Relaxed structures from a DFT study of these cases:
- H2 adsorbed on a full inhibitor layer of ethanethiol (bound by EtSH → C2H5S* + ½ H2; 6.1 per nm²) on bare Cu(111)
- the reaction C2H5S* + H2 → EtSH + H* at a full inhibitor layer of ethanethiol (bound by EtSH → C2H5S* + ½ H2; 6.1 per nm²) on bare Cu(111)

They can include metastable forms and reference structures, such as a clean host or a free molecule. Learned potentials proposed many of the starting structures, and made any amorphous part.

A slab (C18Cu108H45S9), relaxed in r2SCAN+rVV10 with the first 54 atoms held:
180
Lattice="13.0813 0 0 -6.5407 11.3288 0 0 0 27.5" pbc="T T F"
Cu 2.907 0 6
Cu 7.267 0 6
Cu 11.628 0 6
Cu 0.727 1.259 6
Cu 5.087 1.259 6
Cu 9.448 1.259 6
Cu -1.454 2.518 6
Cu 2.907 2.518 6
Cu 7.267 2.518 6
Cu 0.727 3.776 6
Cu 5.087 3.776 6
Cu 9.448 3.776 6
Cu -1.454 5.035 6
Cu 2.907 5.035 6
Cu 7.267 5.035 6
Cu -3.634 6.294 6
Cu 0.727 6.294 6
Cu 5.087 6.294 6
Cu -1.454 7.553 6
Cu 2.907 7.553 6
Cu 7.267 7.553 6
Cu -3.634 8.811 6
Cu 0.727 8.811 6
Cu 5.087 8.811 6
Cu -5.814 10.07 6
Cu -1.453 10.07 6
Cu 2.907 10.07 6
Cu 1.454 0 8.055
Cu 5.814 0 8.055
Cu 10.174 0 8.055
Cu -0.727 1.259 8.055
Cu 3.634 1.259 8.055
Cu 7.994 1.259 8.055
Cu 1.454 2.518 8.055
Cu 5.814 2.518 8.055
Cu 10.174 2.518 8.055
Cu -0.727 3.776 8.055
Cu 3.634 3.776 8.055
Cu 7.994 3.776 8.055
Cu -2.907 5.035 8.055
Cu 1.454 5.035 8.055
Cu 5.814 5.035 8.055
Cu -0.727 6.294 8.055
Cu 3.634 6.294 8.055
Cu 7.994 6.294 8.055
Cu -2.907 7.553 8.055
Cu 1.454 7.553 8.055
Cu 5.814 7.553 8.055
Cu -5.087 8.811 8.055
Cu -0.727 8.811 8.055
Cu 3.634 8.811 8.055
Cu -2.907 10.07 8.055
Cu 1.454 10.07 8.055
Cu 5.814 10.07 8.055
Cu 2.171 1.249 10.134
Cu 6.518 1.241 10.129
Cu 10.9 1.259 10.119
Cu 0 2.52 10.092
Cu 4.354 2.512 10.094
Cu 8.71 2.52 10.079
Cu 6.537 3.744 10.096
Cu -2.172 3.771 10.117
Cu 2.183 3.758 10.097
Cu -0.001 5.036 10.119
Cu 4.351 5.025 10.133
Cu 8.698 5.017 10.129
Cu -2.191 6.296 10.079
Cu 2.18 6.296 10.092
Cu 6.534 6.288 10.094
Cu 0.008 7.547 10.118
Cu 4.364 7.534 10.097
Cu 8.717 7.52 10.096
Cu -2.203 8.793 10.129
Cu 2.179 8.812 10.119
Cu 6.532 8.802 10.133
Cu -4.367 10.065 10.094
Cu -0.01 10.072 10.079
Cu 4.361 10.072 10.092
Cu -2.184 11.296 10.096
Cu 2.189 11.323 10.117
Cu 6.544 11.311 10.097
Cu 5.068 1.219 12.142
Cu 0.736 1.269 12.141
Cu 9.467 1.297 12.142
Cu 5.09 3.725 12.139
Cu 0.742 3.756 12.135
Cu 9.468 3.772 12.141
Cu 2.916 5.044 12.141
Cu 7.248 4.995 12.143
Cu -1.435 5.073 12.141
Cu -1.433 7.548 12.142
Cu 2.922 7.532 12.135
Cu 7.271 7.501 12.14
Cu -3.653 8.771 12.142
Cu 0.746 8.849 12.142
Cu 5.096 8.821 12.141
Cu -3.63 11.277 12.141
Cu 0.747 11.325 12.141
Cu 5.102 11.309 12.135
Cu 7.221 2.457 12.16
Cu -1.429 2.608 12.166
Cu 2.912 2.565 12.161
Cu 9.402 6.234 12.159
Cu 5.092 6.342 12.161
Cu 0.752 6.384 12.166
Cu -1.5 10.01 12.16
Cu -5.809 10.118 12.161
Cu 2.932 10.16 12.166
S 3.598 1.341 13.94
S 12.318 1.306 13.915
S 1.416 5.08 13.916
S 5.779 5.121 13.94
S -2.288 6.251 13.949
S -5.124 8.893 13.94
S 3.598 8.855 13.915
S -0.106 10.022 13.95
S 8.614 2.472 13.95
H 8.336 0.347 15.039
H 10.513 4.127 15.039
H -0.388 7.9 15.043
H 5.303 2.618 15.059
H 7.482 6.398 15.062
H -3.421 10.172 15.06
H 5.592 0.869 15.194
H 9.994 0.965 15.213
H 0.985 2.376 15.158
H 7.768 4.649 15.2
H -0.91 4.742 15.212
H 3.169 6.148 15.156
H -3.133 8.423 15.199
H 1.27 8.516 15.216
H 5.341 9.933 15.16
H 1.08 0.616 15.293
C 8.935 1.227 15.284
C 0.403 1.471 15.342
C 4.838 1.655 15.284
H 3.26 4.388 15.291
C -1.968 5.006 15.284
C 2.585 5.244 15.341
C 7.015 5.436 15.287
H 5.444 8.173 15.293
C 0.212 8.779 15.287
C 4.763 9.025 15.343
C -3.887 9.21 15.286
C -0.364 1.53 16.647
C 4.158 1.639 16.638
C 8.577 1.812 16.635
C 1.82 5.306 16.647
C 6.332 5.422 16.639
C -2.325 5.592 16.635
C 3.995 9.08 16.648
C -4.571 9.197 16.638
C -0.145 9.367 16.637
H 7.519 2.085 16.678
H -1.045 2.385 16.663
H 3.396 2.418 16.713
H -3.38 5.871 16.676
H 1.142 6.163 16.664
H 5.57 6.202 16.71
H -1.202 9.641 16.679
H 3.311 9.932 16.664
H -5.332 9.978 16.709
H 12.125 0.625 16.803
H 3.675 0.677 16.826
H 9.165 2.708 16.848
H 1.225 4.403 16.804
H 5.846 4.461 16.827
H -1.731 6.484 16.849
H 3.407 8.172 16.802
H 8.025 8.236 16.827
H 0.445 10.262 16.848
H 8.774 1.082 17.427
H 4.895 1.806 17.43
H -2.133 4.86 17.427
H 7.066 5.589 17.434
H 0.051 8.638 17.43
H -3.835 9.364 17.432
H 0.332 1.629 17.486
H 2.517 5.403 17.485
H 4.691 9.181 17.487

A slab (C18Cu108H47S9), relaxed in r2SCAN+rVV10 with the first 54 atoms held:
182
Lattice="13.0813 0 0 -6.5407 11.3288 0 0 0 27.5" pbc="T T F"
Cu 2.907 0 6
Cu 7.267 0 6
Cu 11.628 0 6
Cu 0.727 1.259 6
Cu 5.087 1.259 6
Cu 9.448 1.259 6
Cu -1.454 2.518 6
Cu 2.907 2.518 6
Cu 7.267 2.518 6
Cu 0.727 3.776 6
Cu 5.087 3.776 6
Cu 9.448 3.776 6
Cu -1.454 5.035 6
Cu 2.907 5.035 6
Cu 7.267 5.035 6
Cu -3.634 6.294 6
Cu 0.727 6.294 6
Cu 5.087 6.294 6
Cu -1.454 7.553 6
Cu 2.907 7.553 6
Cu 7.267 7.553 6
Cu -3.634 8.811 6
Cu 0.727 8.811 6
Cu 5.087 8.811 6
Cu -5.814 10.07 6
Cu -1.453 10.07 6
Cu 2.907 10.07 6
Cu 1.454 0 8.055
Cu 5.814 0 8.055
Cu 10.174 0 8.055
Cu -0.727 1.259 8.055
Cu 3.634 1.259 8.055
Cu 7.994 1.259 8.055
Cu 1.454 2.518 8.055
Cu 5.814 2.518 8.055
Cu 10.174 2.518 8.055
Cu -0.727 3.776 8.055
Cu 3.634 3.776 8.055
Cu 7.994 3.776 8.055
Cu -2.907 5.035 8.055
Cu 1.454 5.035 8.055
Cu 5.814 5.035 8.055
Cu -0.727 6.294 8.055
Cu 3.634 6.294 8.055
Cu 7.994 6.294 8.055
Cu -2.907 7.553 8.055
Cu 1.454 7.553 8.055
Cu 5.814 7.553 8.055
Cu -5.087 8.811 8.055
Cu -0.727 8.811 8.055
Cu 3.634 8.811 8.055
Cu -2.907 10.07 8.055
Cu 1.454 10.07 8.055
Cu 5.814 10.07 8.055
Cu 2.171 1.249 10.134
Cu 6.518 1.24 10.129
Cu 10.9 1.26 10.118
Cu -0.001 2.518 10.094
Cu 4.354 2.512 10.094
Cu 8.71 2.52 10.079
Cu 6.537 3.744 10.095
Cu -2.172 3.77 10.12
Cu 2.183 3.759 10.098
Cu -0.001 5.036 10.119
Cu 4.352 5.025 10.133
Cu 8.699 5.016 10.13
Cu -2.191 6.296 10.079
Cu 2.179 6.294 10.092
Cu 6.535 6.289 10.094
Cu 0.008 7.547 10.118
Cu 4.363 7.534 10.098
Cu 8.717 7.52 10.095
Cu -2.203 8.793 10.129
Cu 2.178 8.812 10.118
Cu 6.532 8.802 10.134
Cu -4.367 10.065 10.094
Cu -0.011 10.072 10.079
Cu 4.359 10.069 10.091
Cu -2.185 11.296 10.096
Cu 2.189 11.323 10.118
Cu 6.544 11.312 10.097
Cu 5.066 1.219 12.144
Cu 0.74 1.27 12.143
Cu 9.464 1.297 12.142
Cu 5.093 3.723 12.139
Cu 0.739 3.76 12.132
Cu 9.467 3.771 12.144
Cu 2.921 5.045 12.142
Cu 7.247 4.995 12.143
Cu -1.436 5.072 12.142
Cu -1.434 7.548 12.142
Cu 2.919 7.534 12.129
Cu 7.273 7.501 12.14
Cu -3.654 8.772 12.143
Cu 0.743 8.85 12.142
Cu 5.099 8.821 12.143
Cu -3.628 11.277 12.141
Cu 0.746 11.324 12.142
Cu 5.098 11.309 12.125
Cu 7.222 2.456 12.158
Cu -1.43 2.605 12.172
Cu 2.912 2.568 12.16
Cu 9.402 6.232 12.158
Cu 5.093 6.344 12.16
Cu 0.749 6.383 12.168
Cu -1.499 10.009 12.158
Cu -5.81 10.121 12.16
Cu 2.929 10.159 12.169
S -0.739 1.304 13.914
S 3.581 1.344 13.939
S 1.448 5.094 13.915
S 5.762 5.118 13.938
S -5.135 8.898 13.938
S 3.615 8.865 13.915
S 8.611 2.485 13.951
S -2.289 6.262 13.951
S -0.111 10.037 13.951
H 8.356 0.354 15.034
H 10.555 4.12 15.018
H 7.466 6.402 15.048
H -0.368 7.905 15.031
H 5.285 2.626 15.054
H -3.436 10.181 15.057
H 5.572 0.878 15.2
H 10.008 0.988 15.207
H 0.947 2.467 15.16
H 7.751 4.654 15.201
H -0.886 4.777 15.214
H 3.14 6.244 15.165
H -3.144 8.433 15.199
H 1.283 8.538 15.208
H 5.312 10.014 15.159
C 8.947 1.239 15.281
C 4.819 1.664 15.284
C -1.951 5.012 15.276
C 6.999 5.443 15.281
H 5.447 8.261 15.346
C 0.223 8.79 15.28
C -3.899 9.218 15.284
H 1.087 0.715 15.358
C 0.386 1.552 15.363
H 3.273 4.491 15.355
C 2.576 5.33 15.364
C 4.749 9.1 15.359
C -0.414 1.634 16.647
C 4.136 1.657 16.637
C 8.586 1.817 16.634
H -1.118 2.468 16.617
C 6.316 5.441 16.634
C -2.339 5.577 16.628
H 1.079 6.247 16.628
C -4.583 9.204 16.636
C 3.956 9.177 16.647
C -0.142 9.365 16.634
H 3.253 10.013 16.625
H 7.524 2.072 16.682
H 3.37 2.434 16.702
C 1.78 5.41 16.651
H 9.677 5.817 16.662
H 5.554 6.222 16.698
H -1.204 9.617 16.68
H -5.354 9.976 16.702
H 3.656 0.694 16.832
H 12.097 0.718 16.82
H 9.16 2.721 16.846
H 1.207 4.495 16.822
H 5.833 4.482 16.833
H 8.025 8.238 16.83
H 3.384 8.262 16.818
H 0.43 10.272 16.846
H -1.781 6.489 16.853
H 8.799 1.089 17.424
H 4.87 1.834 17.429
H -2.127 4.847 17.417
H 7.052 5.619 17.425
H 0.073 8.638 17.424
H -3.851 9.384 17.43
H 0.258 1.781 17.498
H 2.456 5.551 17.5
H 4.633 9.318 17.496
H -3.583 6.684 19.258
H 8.916 7.092 19.471

A slab (C18Cu108H47S9), relaxed in r2SCAN+rVV10 with the first 54 atoms held:
182
Lattice="13.0813 0 0 -6.5407 11.3288 0 0 0 27.5" pbc="T T F"
Cu 2.907 0 6
Cu 7.267 0 6
Cu 11.628 0 6
Cu 0.727 1.259 6
Cu 5.087 1.259 6
Cu 9.448 1.259 6
Cu -1.454 2.518 6
Cu 2.907 2.518 6
Cu 7.267 2.518 6
Cu 0.727 3.776 6
Cu 5.087 3.776 6
Cu 9.448 3.776 6
Cu -1.454 5.035 6
Cu 2.907 5.035 6
Cu 7.267 5.035 6
Cu -3.634 6.294 6
Cu 0.727 6.294 6
Cu 5.087 6.294 6
Cu -1.454 7.553 6
Cu 2.907 7.553 6
Cu 7.267 7.553 6
Cu -3.634 8.811 6
Cu 0.727 8.811 6
Cu 5.087 8.811 6
Cu -5.814 10.07 6
Cu -1.453 10.07 6
Cu 2.907 10.07 6
Cu 1.454 0 8.055
Cu 5.814 0 8.055
Cu 10.174 0 8.055
Cu -0.727 1.259 8.055
Cu 3.634 1.259 8.055
Cu 7.994 1.259 8.055
Cu 1.454 2.518 8.055
Cu 5.814 2.518 8.055
Cu 10.174 2.518 8.055
Cu -0.727 3.776 8.055
Cu 3.634 3.776 8.055
Cu 7.994 3.776 8.055
Cu -2.907 5.035 8.055
Cu 1.454 5.035 8.055
Cu 5.814 5.035 8.055
Cu -0.727 6.294 8.055
Cu 3.634 6.294 8.055
Cu 7.994 6.294 8.055
Cu -2.907 7.553 8.055
Cu 1.454 7.553 8.055
Cu 5.814 7.553 8.055
Cu -5.087 8.811 8.055
Cu -0.727 8.811 8.055
Cu 3.634 8.811 8.055
Cu -2.907 10.07 8.055
Cu 1.454 10.07 8.055
Cu 5.814 10.07 8.055
Cu 6.519 1.24 10.127
Cu 2.171 1.251 10.135
Cu 10.899 1.256 10.117
Cu 0.001 2.522 10.091
Cu 4.353 2.516 10.1
Cu 8.71 2.518 10.077
Cu 6.534 3.743 10.098
Cu -2.175 3.771 10.114
Cu 2.182 3.76 10.107
Cu -0.001 5.032 10.116
Cu 4.35 5.024 10.136
Cu 8.693 5.017 10.132
Cu -2.193 6.294 10.079
Cu 2.181 6.292 10.093
Cu 6.535 6.289 10.094
Cu 4.363 7.534 10.098
Cu 8.719 7.521 10.095
Cu 0.003 7.551 10.107
Cu -2.204 8.793 10.13
Cu 2.181 8.811 10.117
Cu 6.533 8.801 10.127
Cu -4.365 10.066 10.092
Cu -0.011 10.072 10.078
Cu 4.36 10.072 10.096
Cu -2.184 11.298 10.094
Cu 2.189 11.321 10.12
Cu 6.542 11.308 10.095
Cu 5.071 1.22 12.136
Cu 0.724 1.264 12.135
Cu 9.463 1.292 12.14
Cu 0.732 3.748 12.148
Cu 9.464 3.775 12.137
Cu -1.435 5.068 12.138
Cu 0.745 6.379 12.137
Cu -1.433 7.546 12.141
Cu 2.916 7.534 12.136
Cu 7.28 7.498 12.138
Cu -3.655 8.772 12.144
Cu 0.745 8.843 12.135
Cu 5.112 8.815 12.135
Cu -3.63 11.281 12.14
Cu 0.746 11.321 12.143
Cu 5.101 11.301 12.143
Cu 7.22 2.459 12.155
Cu -1.435 2.601 12.153
Cu 2.909 2.561 12.167
Cu 5.094 3.728 12.157
Cu 7.233 4.997 12.15
Cu 2.925 5.053 12.154
Cu 9.4 6.23 12.163
Cu 5.099 6.343 12.16
Cu -1.501 10.008 12.158
Cu -5.8 10.117 12.153
Cu 2.926 10.153 12.173
S 3.628 1.328 13.943
S 12.266 1.273 13.917
S 8.616 2.479 13.936
S 1.441 4.982 13.902
S -2.272 6.244 13.945
S 3.666 8.888 13.907
S 7.927 8.888 13.944
S -0.1 10.03 13.944
S 5.681 5.124 13.974
H 10.589 4.11 15.032
H 7.493 6.35 14.983
H -0.276 7.878 15.005
H 8.305 0.388 15.073
H 5.68 0.896 15.121
H 1.155 2.017 15.071
H 5.28 2.628 15.11
H 3.282 4.046 15.149
H 7.739 4.595 15.106
H -3.113 8.425 15.131
H 5.383 10.021 15.136
H -3.457 10.167 15.07
H 0.944 0.273 15.206
H 9.967 0.995 15.245
C 7.014 5.401 15.237
H 1.349 8.571 15.177
C 0.43 1.233 15.284
C 8.91 1.268 15.304
C 4.882 1.624 15.28
H -0.872 4.803 15.253
C -1.943 5.017 15.293
C 0.281 8.782 15.258
C -3.888 9.182 15.269
H 5.4 8.28 15.445
C 4.757 9.16 15.379
C 2.384 4.585 15.45
H 3.327 6.509 15.598
H 1.736 3.921 16.027
C 2.707 5.852 16.21
H 1.795 6.39 16.481
H 3.296 10.255 16.535
C -0.249 1.424 16.625
C 4.242 1.47 16.645
C 8.549 1.888 16.639
C 6.425 5.41 16.633
C -2.371 5.589 16.629
H 9.643 5.816 16.633
C -4.532 9.091 16.638
C -0.097 9.329 16.62
C 3.939 9.378 16.635
H 7.497 2.18 16.665
H -0.77 2.384 16.667
H -1.167 9.543 16.675
H 3.836 0.465 16.779
H 12.1 0.636 16.817
H 3.429 2.185 16.788
H 9.152 2.777 16.838
H 5.89 4.48 16.843
H 5.725 6.237 16.767
H 8.099 8.109 16.798
H -5.314 9.844 16.765
H 0.444 10.252 16.843
H -1.829 6.51 16.858
H 3.305 8.518 16.856
H 3.251 5.611 17.128
H 8.726 1.171 17.448
H 0.495 1.402 17.427
H 4.988 1.639 17.429
H -2.172 4.869 17.43
H 7.223 5.514 17.375
H 0.146 8.598 17.399
H -3.779 9.248 17.418
H 4.605 9.537 17.489
H 2.229 3.563 18.825
H 1.542 3.843 18.857

A slab (C18Cu108H45S9), relaxed in r2SCAN+rVV10 with the first 54 atoms held:
180
Lattice="13.0813 0 0 -6.5407 11.3288 0 0 0 27.5" pbc="T T F"
Cu 2.907 0 6
Cu 7.267 0 6
Cu 11.628 0 6
Cu 0.727 1.259 6
Cu 5.087 1.259 6
Cu 9.448 1.259 6
Cu -1.454 2.518 6
Cu 2.907 2.518 6
Cu 7.267 2.518 6
Cu 0.727 3.776 6
Cu 5.087 3.776 6
Cu 9.448 3.776 6
Cu -1.454 5.035 6
Cu 2.907 5.035 6
Cu 7.267 5.035 6
Cu -3.634 6.294 6
Cu 0.727 6.294 6
Cu 5.087 6.294 6
Cu -1.454 7.553 6
Cu 2.907 7.553 6
Cu 7.267 7.553 6
Cu -3.634 8.811 6
Cu 0.727 8.811 6
Cu 5.087 8.811 6
Cu -5.814 10.07 6
Cu -1.453 10.07 6
Cu 2.907 10.07 6
Cu 1.454 0 8.055
Cu 5.814 0 8.055
Cu 10.174 0 8.055
Cu -0.727 1.259 8.055
Cu 3.634 1.259 8.055
Cu 7.994 1.259 8.055
Cu 1.454 2.518 8.055
Cu 5.814 2.518 8.055
Cu 10.174 2.518 8.055
Cu -0.727 3.776 8.055
Cu 3.634 3.776 8.055
Cu 7.994 3.776 8.055
Cu -2.907 5.035 8.055
Cu 1.454 5.035 8.055
Cu 5.814 5.035 8.055
Cu -0.727 6.294 8.055
Cu 3.634 6.294 8.055
Cu 7.994 6.294 8.055
Cu -2.907 7.553 8.055
Cu 1.454 7.553 8.055
Cu 5.814 7.553 8.055
Cu -5.087 8.811 8.055
Cu -0.727 8.811 8.055
Cu 3.634 8.811 8.055
Cu -2.907 10.07 8.055
Cu 1.454 10.07 8.055
Cu 5.814 10.07 8.055
Cu 2.172 1.249 10.133
Cu 6.518 1.241 10.128
Cu 10.9 1.26 10.118
Cu -0.001 2.518 10.094
Cu 4.355 2.513 10.093
Cu 8.711 2.52 10.078
Cu 6.537 3.745 10.096
Cu -2.171 3.769 10.121
Cu 2.182 3.759 10.096
Cu -0.002 5.037 10.119
Cu 4.351 5.025 10.132
Cu 8.698 5.017 10.13
Cu -2.191 6.295 10.079
Cu 2.179 6.296 10.093
Cu 6.535 6.289 10.094
Cu 0.007 7.547 10.119
Cu 4.363 7.533 10.096
Cu 8.717 7.521 10.096
Cu -2.203 8.793 10.13
Cu 2.178 8.811 10.119
Cu 6.531 8.803 10.134
Cu -4.367 10.066 10.096
Cu -0.011 10.072 10.079
Cu 4.359 10.071 10.089
Cu -2.184 11.296 10.097
Cu 2.188 11.323 10.116
Cu 6.544 11.312 10.096
Cu 5.069 1.22 12.143
Cu 0.742 1.268 12.141
Cu 9.467 1.295 12.14
Cu 5.094 3.726 12.14
Cu 0.737 3.758 12.131
Cu 9.469 3.771 12.143
Cu 2.92 5.045 12.139
Cu 7.246 4.997 12.145
Cu -1.436 5.071 12.142
Cu -1.435 7.547 12.144
Cu 2.921 7.532 12.136
Cu 7.27 7.505 12.14
Cu -3.654 8.773 12.143
Cu 0.743 8.85 12.144
Cu 5.09 8.822 12.14
Cu -3.628 11.279 12.144
Cu 0.748 11.325 12.14
Cu 5.099 11.309 12.125
Cu 7.223 2.457 12.157
Cu -1.43 2.601 12.177
Cu 2.912 2.57 12.156
Cu 9.399 6.233 12.159
Cu 5.093 6.344 12.159
Cu 0.749 6.382 12.169
Cu -1.499 10.009 12.16
Cu -5.812 10.12 12.162
Cu 2.932 10.159 12.164
S -0.732 1.295 13.915
S 3.596 1.357 13.939
S 8.616 2.478 13.947
S 1.442 5.088 13.913
S 5.764 5.124 13.942
S 3.571 8.848 13.917
S -5.114 8.906 13.942
S -2.292 6.259 13.951
S -0.112 10.036 13.953
H 8.358 0.354 15.043
H 10.542 4.124 15.028
H -0.402 7.91 15.038
H 5.307 2.625 15.058
H 7.469 6.402 15.061
H 5.374 9.872 15.124
H -3.409 10.194 15.051
H 5.579 0.874 15.204
H 10.011 0.984 15.207
H 0.95 2.458 15.166
H 7.762 4.654 15.192
H -0.89 4.763 15.203
H 3.143 6.218 15.165
H -3.122 8.446 15.201
H 1.258 8.521 15.217
H 1.119 0.706 15.328
C 8.952 1.239 15.284
C 4.833 1.667 15.286
H 3.271 4.464 15.338
C -1.951 5.011 15.277
C 7.007 5.438 15.284
H 5.422 8.11 15.259
C 0.2 8.787 15.285
C 4.77 8.984 15.32
C -3.875 9.233 15.283
C 0.405 1.53 15.357
C 2.576 5.305 15.359
C -0.382 1.574 16.65
C 4.146 1.665 16.637
C 8.596 1.825 16.635
H -1.104 2.394 16.642
C 1.786 5.377 16.649
C 6.329 5.417 16.64
C -2.315 5.584 16.633
H 1.088 6.217 16.635
C 4.029 9.067 16.639
C -4.557 9.229 16.636
C -0.159 9.372 16.637
H 7.536 2.085 16.684
H 3.387 2.449 16.701
H 9.704 5.836 16.68
H 5.563 6.192 16.717
H -1.214 9.652 16.676
H 3.373 9.939 16.665
H -5.319 10.01 16.701
H 12.151 0.643 16.812
H 3.657 0.708 16.831
H 9.175 2.729 16.841
H 1.21 4.463 16.815
H 5.851 4.453 16.828
H -1.743 6.489 16.848
H 3.416 8.178 16.809
H 8.039 8.269 16.831
H 0.436 10.263 16.854
H 8.808 1.1 17.428
H 4.88 1.836 17.432
H -2.101 4.854 17.42
H 7.066 5.587 17.431
H 0.029 8.638 17.428
H -3.823 9.402 17.43
H 0.296 1.721 17.497
H 2.465 5.508 17.497
H 4.744 9.15 17.465

A slab (C16Cu108H41S8), relaxed in r2SCAN+rVV10 with the first 54 atoms held:
173
Lattice="13.0813 0 0 -6.5407 11.3288 0 0 0 27.5" pbc="T T F"
Cu 2.907 0 6
Cu 7.267 0 6
Cu 11.628 0 6
Cu 0.727 1.259 6
Cu 5.087 1.259 6
Cu 9.448 1.259 6
Cu -1.454 2.518 6
Cu 2.907 2.518 6
Cu 7.267 2.518 6
Cu 0.727 3.776 6
Cu 5.087 3.776 6
Cu 9.448 3.776 6
Cu -1.454 5.035 6
Cu 2.907 5.035 6
Cu 7.267 5.035 6
Cu -3.634 6.294 6
Cu 0.727 6.294 6
Cu 5.087 6.294 6
Cu -1.454 7.553 6
Cu 2.907 7.553 6
Cu 7.267 7.553 6
Cu -3.634 8.811 6
Cu 0.727 8.811 6
Cu 5.087 8.811 6
Cu -5.814 10.07 6
Cu -1.453 10.07 6
Cu 2.907 10.07 6
Cu 1.454 0 8.055
Cu 5.814 0 8.055
Cu 10.174 0 8.055
Cu -0.727 1.259 8.055
Cu 3.634 1.259 8.055
Cu 7.994 1.259 8.055
Cu 1.454 2.518 8.055
Cu 5.814 2.518 8.055
Cu 10.174 2.518 8.055
Cu -0.727 3.776 8.055
Cu 3.634 3.776 8.055
Cu 7.994 3.776 8.055
Cu -2.907 5.035 8.055
Cu 1.454 5.035 8.055
Cu 5.814 5.035 8.055
Cu -0.727 6.294 8.055
Cu 3.634 6.294 8.055
Cu 7.994 6.294 8.055
Cu -2.907 7.553 8.055
Cu 1.454 7.553 8.055
Cu 5.814 7.553 8.055
Cu -5.087 8.811 8.055
Cu -0.727 8.811 8.055
Cu 3.634 8.811 8.055
Cu -2.907 10.07 8.055
Cu 1.454 10.07 8.055
Cu 5.814 10.07 8.055
Cu 8.715 0.006 10.082
Cu 6.517 1.243 10.129
Cu 2.172 1.256 10.13
Cu 10.901 1.273 10.11
Cu 0 2.507 10.081
Cu 4.358 2.51 10.097
Cu 8.722 2.5 10.104
Cu 6.542 3.747 10.093
Cu -2.171 3.767 10.126
Cu 2.195 3.77 10.121
Cu 4.356 5.025 10.133
Cu 8.709 5.009 10.142
Cu -0.004 5.051 10.108
Cu -2.194 6.297 10.082
Cu 2.17 6.28 10.083
Cu 6.545 6.291 10.109
Cu 4.361 7.53 10.103
Cu 8.703 7.513 10.103
Cu -2.184 8.788 10.111
Cu 2.162 8.819 10.106
Cu 6.541 8.797 10.091
Cu -4.375 10.074 10.099
Cu -0.015 10.066 10.09
Cu 4.366 10.064 10.055
Cu -2.188 11.298 10.093
Cu 6.531 11.318 10.129
Cu 0 7.542 10.151
Cu 5.059 1.215 12.137
Cu 5.104 3.718 12.134
Cu 0.719 3.801 12.078
Cu 7.247 5.004 12.144
Cu -1.441 5.072 12.124
Cu 2.903 7.578 12.088
Cu -3.658 8.785 12.071
Cu 5.055 8.822 12.086
Cu 2.914 10.059 12.124
Cu -3.647 11.257 12.147
Cu 0.743 11.322 12.113
Cu 5.051 11.301 12.136
Cu 9.46 1.248 12.208
Cu 0.744 1.269 12.167
Cu 7.238 2.449 12.155
Cu -1.42 2.586 12.194
Cu 2.896 2.595 12.171
Cu 9.488 3.757 12.157
Cu 2.933 5.065 12.187
Cu 9.414 6.231 12.169
Cu 0.741 6.333 12.221
Cu 5.085 6.371 12.159
Cu -1.434 7.53 12.19
Cu 7.285 7.544 12.19
Cu 0.745 8.838 12.18
Cu -1.51 10.005 12.167
Cu 7.245 10.088 12.165
H 3.625 11.221 13.085
S 3.57 1.35 13.913
S 5.721 5.11 13.919
S -0.091 10.09 13.94
S -0.498 1.607 14.016
S 8.613 2.599 13.96
S -2.49 6.708 14.022
S 6.943 8.855 14.02
S 1.923 5.788 14.086
H -3.842 9.396 14.587
H -2.071 4.422 14.738
H 2.524 8.064 14.696
H 5.604 2.357 14.761
H 7.731 6.112 14.811
H 3.906 6.964 14.778
H 0.366 3.688 14.901
H 8.503 0.455 15.038
C 2.851 7.077 15.034
H -0.021 7.948 15.053
H 10.109 1.2 15.225
C 4.786 1.814 15.237
H 1.441 2.333 15.225
C 0.399 2.655 15.243
C -1.844 5.403 15.164
H -0.76 5.531 15.203
C 6.963 5.473 15.249
C -4.733 9.18 15.183
C 9.033 1.376 15.292
C 0.039 8.975 15.417
H 7.412 4.506 15.486
H -5.229 11.243 15.53
H 5.171 0.864 15.611
H -4.561 8.247 15.725
H 1.033 9.152 15.829
H 3.707 3.564 15.878
H -2.033 9.126 15.996
C -5.069 10.331 16.106
H 5.88 7.091 16.181
C 4.108 2.643 16.307
C 6.3 6.119 16.446
C -1.044 9.286 16.427
H 9.517 5.426 16.472
C -2.485 5.581 16.528
C 2.623 6.873 16.52
C 8.619 1.917 16.644
C -0.226 2.489 16.613
H -1.282 2.769 16.6
H 7.542 2.096 16.685
H 7.107 10.123 16.681
H 3.29 2.094 16.78
H 5.501 5.491 16.846
H 2.981 5.891 16.833
H 1.563 6.941 16.776
H -0.976 10.318 16.777
H -4.244 10.502 16.805
H 9.128 2.857 16.869
H -2.307 6.585 16.918
H -0.159 1.454 16.953
H 4.833 2.911 17.083
H 3.165 7.632 17.091
H -2.071 4.861 17.239
H 7.04 6.273 17.239
H 0.288 3.125 17.34
H -0.936 8.63 17.297
H 8.875 1.197 17.426
